Relaxed surfaces of SiO2 (C2/m)

Miller indices refer to the conventional cell with roughly a = 18.6 Å, b = 13.5 Å, c = 7.6 Å, beta = 101.7°. A slab's termination, or an adsorbate's site, needn't be the most stable one. Unless it was free, the lattice is the bulk crystal's, which may come from another functional.

A (110) slab (32 O and 16 Si atoms), relaxed in r2SCAN with the first 23 atoms held:
48
Lattice="7.6309 0 0 1.8312 11.4045 0 0 0 23.1801" pbc="T T F"
O 2.381 8.289 10.176
O 2.85 5.722 10.603
O 7.871 1.902 10.842
Si 7.654 3.5 10.882
Si 6.055 8.735 10.936
O 7.631 9.04 10.978
O 2.028 10.702 11.119
Si 1.576 9.17 11.257
O 6.186 3.846 11.455
O 5.249 10.028 11.46
Si 0.529 0.687 11.863
O 1.128 4.172 11.855
O 5.732 7.456 11.884
Si 2.515 4.982 11.996
O 2.084 0.72 12.294
O 3.715 3.972 12.348
Si 5.116 11.114 12.646
O 4.672 0.52 12.787
Si 5.27 4.005 12.779
O 1.899 8.64 12.758
O 7.245 0.846 13.187
O 2.381 6.069 13.182
Si 6.055 6.927 13.385
O 7.929 4.767 6.85
O 5.59 7.997 6.83
Si 5.287 7.329 8.24
Si 7.674 5.321 8.318
O 3.737 6.869 8.425
O 6.207 6.005 8.487
O 1.121 6.462 8.776
O 7.771 4.113 9.419
Si 2.521 6.831 9.451
O 5.587 8.378 9.467
O 5.598 5.399 13.547
Si 1.555 7.345 13.645
O 7.625 7.057 13.724
Si 5.777 1.196 13.757
O 5.554 2.793 13.816
O 4.783 10.379 14.065
O 5.267 7.811 14.499
Si 5.234 9.278 15.145
O 2.024 7.788 15.174
O 5.661 0.601 15.253
Si 2.44 9.14 15.855
O 6.59 9.629 15.909
O 3.964 9.282 16.222
O 9.074 10.218 16.341
Si 7.485 10.929 16.483
